Relaxed structures from a DFT study of the ligand transfer F* + CCl4 → Cl* + CFCl3, which hands Cl to a top Al atom (originally bonded to 3 O and 3 F) on fluorinated α-Al2O3(0001), with 15.3 F per nm²

They can include metastable forms and reference structures, such as a clean host or a free molecule. Learned potentials proposed many of the starting structures, and made any amorphous part.

A slab (Al42CCl4F42O42), relaxed in r2SCAN+rVV10 with the first 28 atoms held:
131
Lattice="12.5758 0 0 -6.2879 10.891 0 0 0 25" pbc="T T F"
F 10.91 0.639 6
F 1.387 1.123 6.001
F 3.873 1.349 6.001
F 6.419 2.195 6.001
F 9.472 2.679 6
F -0.618 2.905 6
F 1.928 3.751 6
F 4.981 4.235 6
F 7.466 4.461 6
F -2.563 5.307 6
F 0.489 5.791 6
F 2.975 6.017 6
F 5.521 6.863 6
F -4.002 7.347 6
F -1.516 7.573 6
F 1.03 8.419 6.001
F 4.082 8.903 6
F 6.568 9.129 6
F -3.462 9.975 6
F -0.409 10.459 6
F 2.077 10.684 6
Al 5.391 1.038 6.824
Al 0.899 2.593 6.824
Al 8.984 4.149 6.824
Al 4.492 5.705 6.824
Al 0.001 7.261 6.824
Al -4.491 8.817 6.824
Al 3.594 10.373 6.824
Al 2.696 0.519 7.153
Al 10.78 2.074 7.153
Al 6.289 3.63 7.153
Al 1.797 5.186 7.153
Al -2.694 6.742 7.153
Al 5.391 8.298 7.153
Al 0.899 9.854 7.153
O 4.28 0.077 8.066
O 6.778 0.556 8.066
O 9.605 0.924 8.066
O -0.212 1.632 8.066
O 2.287 2.112 8.066
O 5.113 2.48 8.066
O 7.873 3.188 8.066
O 10.371 3.668 8.066
O 0.622 4.036 8.066
O 3.382 4.744 8.066
O 5.88 5.223 8.066
O 8.706 5.591 8.066
O -1.11 6.3 8.066
O 1.388 6.78 8.066
O 4.215 7.147 8.065
O 6.975 7.855 8.066
O -3.103 8.335 8.065
O -0.276 8.703 8.066
O 2.483 9.411 8.065
O 4.982 9.892 8.066
O -4.767 10.259 8.066
Al 0.001 0 8.882
Al 8.086 1.556 8.882
Al 3.594 3.111 8.881
Al -0.898 4.668 8.881
Al 7.186 6.224 8.881
Al 2.696 7.779 8.88
Al -1.796 9.335 8.88
Al 5.391 1.038 9.425
Al 0.899 2.593 9.425
Al 8.983 4.149 9.425
Al 4.492 5.704 9.425
Al 0.001 7.261 9.425
Al -4.491 8.817 9.426
Al 3.594 10.373 9.425
O 8.362 0.113 10.242
O 11.188 0.483 10.242
O 1.112 0.962 10.241
O 3.87 1.668 10.242
O 6.697 2.038 10.242
O 9.197 2.517 10.242
O -0.621 3.225 10.241
O 2.206 3.594 10.242
O 4.705 4.073 10.242
O 7.464 4.78 10.243
O -2.286 5.15 10.242
O 0.214 5.629 10.242
O 2.971 6.335 10.241
O 5.799 6.705 10.24
O 8.3 7.185 10.242
O -1.519 7.892 10.242
O 1.307 8.262 10.242
O 3.806 8.739 10.24
O 6.564 9.448 10.24
O -3.182 9.817 10.241
O -0.683 10.296 10.242
Al 2.696 0.519 11.161
Al 10.78 2.075 11.161
Al 6.289 3.631 11.164
Al 1.797 5.186 11.163
Al -2.694 6.742 11.162
Al 5.39 8.297 11.16
Al 0.9 9.854 11.163
Al 0 -0.001 11.479
Al 8.086 1.556 11.477
Al 3.594 3.111 11.477
Al -0.897 4.668 11.476
Al 7.187 6.224 11.477
Al 2.695 7.779 11.475
Al -1.794 9.337 11.475
F 7.057 0.401 12.311
F 9.601 1.243 12.311
F -0.483 1.472 12.31
F 2.564 1.956 12.311
F 5.108 2.799 12.311
F 7.6 3.025 12.311
F -1.926 3.513 12.311
F 0.617 4.354 12.311
F 3.108 4.58 12.311
F 6.158 5.069 12.312
F 8.702 5.914 12.313
F -1.384 6.136 12.311
F 1.667 6.624 12.311
F 4.209 7.462 12.308
F 6.701 7.695 12.303
F -2.82 8.181 12.313
F -0.281 9.022 12.311
F 2.211 9.247 12.311
F 5.254 9.735 12.304
F -4.769 10.573 12.302
F -2.281 10.803 12.311
Cl -4.38 8.746 15.074
Cl 0.038 0.057 15.272
Cl 5.369 8.218 15.378
C 6.694 9.303 15.829
Cl 6.881 9.31 17.59

A slab (Al42CCl4F42O42), relaxed in r2SCAN+rVV10 with the first 28 atoms held:
131
Lattice="12.5758 0 0 -6.2879 10.891 0 0 0 25" pbc="T T F"
F 10.91 0.639 6
F 1.387 1.123 6.001
F 3.873 1.349 6.001
F 6.419 2.195 6.001
F 9.472 2.679 6
F -0.618 2.905 6
F 1.928 3.751 6
F 4.981 4.235 6
F 7.466 4.461 6
F -2.563 5.307 6
F 0.489 5.791 6
F 2.975 6.017 6
F 5.521 6.863 6
F -4.002 7.347 6
F -1.516 7.573 6
F 1.03 8.419 6.001
F 4.082 8.903 6
F 6.568 9.129 6
F -3.462 9.975 6
F -0.409 10.459 6
F 2.077 10.684 6
Al 5.391 1.038 6.824
Al 0.899 2.593 6.824
Al 8.984 4.149 6.824
Al 4.492 5.705 6.824
Al 0.001 7.261 6.824
Al -4.491 8.817 6.824
Al 3.594 10.373 6.824
Al 2.695 0.519 7.153
Al 10.78 2.075 7.153
Al 6.289 3.631 7.153
Al 1.797 5.186 7.153
Al -2.694 6.742 7.153
Al 5.391 8.298 7.153
Al 0.899 9.854 7.153
O 4.28 0.076 8.066
O 6.778 0.556 8.066
O 9.605 0.924 8.065
O -0.212 1.632 8.066
O 2.287 2.112 8.066
O 5.113 2.48 8.066
O 7.873 3.188 8.066
O 10.371 3.668 8.066
O 0.622 4.036 8.066
O 3.382 4.744 8.066
O 5.88 5.224 8.066
O 8.706 5.592 8.066
O -1.11 6.3 8.066
O 1.389 6.78 8.066
O 4.215 7.147 8.066
O 6.975 7.856 8.066
O -3.103 8.336 8.066
O -0.276 8.703 8.066
O 2.483 9.411 8.066
O 4.982 9.891 8.066
O -4.768 10.259 8.066
Al 0 0 8.881
Al 8.086 1.556 8.881
Al 3.594 3.112 8.88
Al -0.897 4.668 8.882
Al 7.187 6.224 8.881
Al 2.696 7.779 8.881
Al -1.796 9.335 8.881
Al 5.39 1.037 9.425
Al 0.899 2.594 9.426
Al 8.984 4.149 9.425
Al 4.493 5.705 9.426
Al 0.001 7.261 9.425
Al -4.491 8.817 9.426
Al 3.593 10.372 9.425
O 8.361 0.112 10.241
O 11.188 0.482 10.241
O 1.113 0.962 10.242
O 3.87 1.669 10.242
O 6.696 2.039 10.242
O 9.196 2.516 10.24
O -0.622 3.224 10.24
O 2.207 3.594 10.24
O 4.707 4.073 10.242
O 7.464 4.78 10.242
O -2.286 5.151 10.242
O 0.214 5.629 10.241
O 2.972 6.336 10.242
O 5.799 6.706 10.243
O 8.299 7.185 10.242
O -1.52 7.893 10.241
O 1.307 8.261 10.242
O 3.807 8.74 10.242
O 6.565 9.448 10.243
O -3.184 9.818 10.242
O -0.684 10.296 10.242
Al 2.695 0.519 11.162
Al 10.779 2.074 11.161
Al 6.29 3.631 11.163
Al 1.798 5.186 11.16
Al -2.694 6.743 11.161
Al 5.39 8.298 11.164
Al 0.899 9.853 11.163
Al 0 0 11.477
Al 8.084 1.555 11.475
Al 3.595 3.114 11.475
Al -0.898 4.666 11.478
Al 7.188 6.224 11.477
Al 2.695 7.779 11.477
Al -1.796 9.336 11.476
F 7.056 0.401 12.311
F 9.598 1.239 12.309
F -0.487 1.471 12.305
F 2.569 1.958 12.313
F 5.109 2.799 12.311
F 7.6 3.023 12.311
F -1.932 3.512 12.304
F 0.621 4.349 12.3
F 3.109 4.58 12.311
F 6.159 5.069 12.312
F 8.703 5.911 12.311
F -1.381 6.14 12.308
F 1.666 6.624 12.31
F 4.21 7.466 12.311
F 6.701 7.692 12.311
F -2.824 8.181 12.311
F -0.282 9.021 12.311
F 2.209 9.248 12.311
F 5.259 9.737 12.312
F -4.773 10.581 12.313
F -2.282 10.804 12.311
Cl 1.027 2.557 15.066
Cl -0.842 4.762 15.248
Cl 10.782 2.034 15.423
C -0.463 3.129 15.832
Cl -0.25 3.171 17.59

A slab (Al42CCl4F42O42), relaxed in r2SCAN+rVV10 with the first 28 atoms held:
131
Lattice="12.5758 0 0 -6.2879 10.891 0 0 0 25" pbc="T T F"
F 10.91 0.639 6
F 1.387 1.123 6.001
F 3.873 1.349 6.001
F 6.419 2.195 6.001
F 9.472 2.679 6
F -0.618 2.905 6
F 1.928 3.751 6
F 4.981 4.235 6
F 7.466 4.461 6
F -2.563 5.307 6
F 0.489 5.791 6
F 2.975 6.017 6
F 5.521 6.863 6
F -4.002 7.347 6
F -1.516 7.573 6
F 1.03 8.419 6.001
F 4.082 8.903 6
F 6.568 9.129 6
F -3.462 9.975 6
F -0.409 10.459 6
F 2.077 10.684 6
Al 5.391 1.038 6.824
Al 0.899 2.593 6.824
Al 8.984 4.149 6.824
Al 4.492 5.705 6.824
Al 0.001 7.261 6.824
Al -4.491 8.817 6.824
Al 3.594 10.373 6.824
Al 2.696 0.519 7.153
Al 10.78 2.074 7.153
Al 6.289 3.631 7.153
Al 1.797 5.186 7.153
Al -2.694 6.742 7.153
Al 5.391 8.298 7.153
Al 0.899 9.854 7.153
O 4.28 0.076 8.066
O 6.778 0.556 8.066
O 9.605 0.924 8.066
O -0.212 1.632 8.066
O 2.287 2.112 8.066
O 5.114 2.48 8.066
O 7.873 3.188 8.066
O 10.371 3.668 8.066
O 0.622 4.036 8.066
O 3.382 4.743 8.066
O 5.88 5.223 8.066
O 8.706 5.591 8.066
O -1.11 6.3 8.066
O 1.388 6.78 8.066
O 4.215 7.147 8.065
O 6.975 7.855 8.065
O -3.103 8.335 8.065
O -0.276 8.703 8.066
O 2.483 9.412 8.065
O 4.981 9.892 8.066
O -4.767 10.259 8.066
Al 0.001 0 8.882
Al 8.085 1.556 8.881
Al 3.594 3.112 8.881
Al -0.897 4.668 8.881
Al 7.186 6.224 8.881
Al 2.696 7.78 8.88
Al -1.796 9.335 8.88
Al 5.391 1.038 9.426
Al 0.899 2.593 9.426
Al 8.983 4.149 9.426
Al 4.492 5.704 9.425
Al 0.001 7.261 9.425
Al -4.491 8.817 9.426
Al 3.594 10.373 9.426
O 8.362 0.113 10.242
O 11.188 0.483 10.242
O 1.112 0.962 10.241
O 3.871 1.668 10.242
O 6.697 2.039 10.242
O 9.197 2.517 10.242
O -0.621 3.225 10.241
O 2.206 3.594 10.242
O 4.705 4.073 10.242
O 7.464 4.781 10.243
O -2.286 5.15 10.242
O 0.214 5.629 10.242
O 2.971 6.335 10.241
O 5.799 6.705 10.24
O 8.3 7.185 10.242
O -1.519 7.892 10.242
O 1.307 8.262 10.242
O 3.806 8.739 10.24
O 6.564 9.448 10.239
O -3.182 9.817 10.241
O -0.683 10.297 10.242
Al 2.696 0.519 11.162
Al 10.78 2.075 11.162
Al 6.289 3.631 11.164
Al 1.797 5.186 11.162
Al -2.694 6.742 11.162
Al 5.39 8.298 11.16
Al 0.9 9.854 11.164
Al 0 -0.001 11.479
Al 8.086 1.556 11.477
Al 3.594 3.111 11.477
Al -0.897 4.668 11.476
Al 7.187 6.224 11.477
Al 2.695 7.779 11.474
Al -1.794 9.337 11.474
F 7.058 0.401 12.311
F 9.601 1.243 12.311
F -0.483 1.471 12.31
F 2.565 1.956 12.311
F 5.108 2.799 12.311
F 7.6 3.025 12.311
F -1.925 3.513 12.311
F 0.617 4.354 12.311
F 3.108 4.58 12.311
F 6.158 5.07 12.312
F 8.702 5.914 12.313
F -1.383 6.136 12.311
F 1.667 6.624 12.311
F 4.209 7.462 12.308
F 6.701 7.695 12.303
F -2.82 8.181 12.313
F -0.281 9.022 12.311
F 2.211 9.247 12.311
F 5.254 9.734 12.304
F -4.769 10.574 12.302
F -2.281 10.803 12.311
Cl -4.349 8.754 15.061
Cl 0.04 0.038 15.282
Cl 5.413 8.184 15.39
C 6.726 9.287 15.832
Cl 6.929 9.291 17.591

A slab (Al42ClF41O42), relaxed in r2SCAN+rVV10 with the first 28 atoms held:
126
Lattice="12.5758 0 0 -6.2879 10.891 0 0 0 25" pbc="T T F"
F 10.91 0.639 6
F 1.387 1.123 6.001
F 3.873 1.349 6.001
F 6.419 2.195 6.001
F 9.472 2.679 6
F -0.618 2.905 6
F 1.928 3.751 6
F 4.981 4.235 6
F 7.466 4.461 6
F -2.563 5.307 6
F 0.489 5.791 6
F 2.975 6.017 6
F 5.521 6.863 6
F -4.002 7.347 6
F -1.516 7.573 6
F 1.03 8.419 6.001
F 4.082 8.903 6
F 6.568 9.129 6
F -3.462 9.975 6
F -0.409 10.459 6
F 2.077 10.684 6
Al 5.391 1.038 6.824
Al 0.899 2.593 6.824
Al 8.984 4.149 6.824
Al 4.492 5.705 6.824
Al 0.001 7.261 6.824
Al -4.491 8.817 6.824
Al 3.594 10.373 6.824
Al 6.292 3.628 7.148
Al 1.795 5.19 7.146
Al -2.694 6.738 7.145
Al 0.902 9.859 7.148
Al 2.671 0.511 7.161
Al 10.796 2.059 7.166
Al 5.395 8.324 7.16
O 9.577 0.933 8.041
O 2.309 2.137 8.04
O 6.98 7.821 8.043
O 4.272 0.081 8.083
O 6.767 0.559 8.07
O -0.2 1.643 8.088
O 5.111 2.478 8.077
O 7.866 3.191 8.069
O 10.372 3.666 8.073
O 0.63 4.053 8.07
O 3.379 4.755 8.072
O 5.876 5.21 8.065
O 8.714 5.581 8.064
O -1.103 6.3 8.07
O 1.395 6.782 8.075
O 4.217 7.147 8.071
O -3.095 8.317 8.055
O -0.273 8.703 8.068
O 2.47 9.416 8.06
O 4.977 9.902 8.081
O -4.768 10.249 8.09
Al 8.082 1.559 8.878
Al 3.59 3.12 8.856
Al -0.898 4.666 8.877
Al 7.195 6.199 8.864
Al 2.701 7.801 8.869
Al -1.799 9.32 8.862
Al -0.008 0.012 9.134
Al 5.388 1.042 9.428
Al 0.901 2.601 9.399
Al 8.992 4.139 9.429
Al 4.487 5.698 9.407
Al 0.012 7.264 9.429
Al -4.523 8.788 9.385
Al 3.606 10.413 9.404
O 8.347 0.121 10.235
O 11.127 0.507 10.219
O 1.182 1.038 10.202
O 9.194 2.518 10.248
O 4.709 4.071 10.24
O -2.28 5.153 10.243
O 5.803 6.673 10.221
O 8.305 7.165 10.232
O 3.815 8.766 10.219
O 6.582 9.391 10.208
O -3.184 9.753 10.211
O -0.696 10.303 10.249
O 3.842 1.67 10.289
O 6.685 2.043 10.254
O -0.602 3.233 10.255
O 2.211 3.617 10.26
O 7.47 4.774 10.25
O 0.227 5.642 10.266
O 3.006 6.358 10.275
O -1.505 7.89 10.252
O 1.316 8.271 10.255
Al 2.634 0.415 10.95
Al 5.451 8.297 10.971
Al 10.828 2.004 11.122
Al 6.298 3.631 11.166
Al 1.805 5.223 11.17
Al -2.691 6.744 11.156
Al 0.898 9.875 11.157
Al 3.598 3.146 11.442
Al 8.113 1.564 11.475
Al -0.906 4.658 11.471
Al 7.192 6.239 11.472
Al 2.733 7.831 11.474
Al -1.792 9.342 11.47
F -2.364 10.844 12.238
F 7.067 0.422 12.315
F 9.633 1.237 12.318
F 5.07 2.809 12.328
F 7.59 3.02 12.325
F -1.925 3.492 12.294
F 0.621 4.366 12.338
F 3.114 4.586 12.326
F 6.156 5.084 12.311
F 8.694 5.937 12.327
F -1.391 6.126 12.319
F 1.74 6.656 12.342
F 4.298 7.751 12.319
F 6.685 7.754 12.256
F -2.82 8.195 12.313
F -0.29 9.062 12.331
F 2.208 9.284 12.313
F -4.75 10.707 12.439
F -0.408 1.614 12.459
F 2.415 2.1 12.485
Al 1.043 1.248 13.234
Cl 1.048 1.378 15.279
